Relaxed crystal structures

LaZnC (C2/m), relaxed in PBEsol:
{"group": "C2/m", "cell": {"a": 7.756, "b": 3.944, "c": 7.86, "beta": 104.42}, "sites": [["La", "4i", 0.0894, 0, 0.3029], ["Zn", "4i", 0.342, 0, 0.0075], ["C", "4i", 0.4149, 0, 0.4578]]}

Zr4CN3 (Cmmm), relaxed in r2SCAN:
{"group": "Cmmm", "cell": {"a": 6.533, "b": 9.247, "c": 3.262}, "sites": [["N", "2a", 0, 0, 0], ["N", "4f", 0.25, 0.25, 0.5], ["C", "2b", 0.5, 0, 0], ["Zr", "4h", 0.2528, 0, 0.5], ["Zr", "4i", 0, 0.2525, 0]]}

Nd2W2C3 (C2/m), relaxed in r2SCAN:
{"group": "C2/m", "cell": {"a": 12.301, "b": 3.396, "c": 5.912, "beta": 115.58}, "sites": [["Nd", "4i", 0.3928, 0, 0.1901], ["W", "4i", 0.1581, 0, 0.3219], ["C", "2a", 0, 0, 0], ["C", "4i", 0.2535, 0, 0.7245]]}
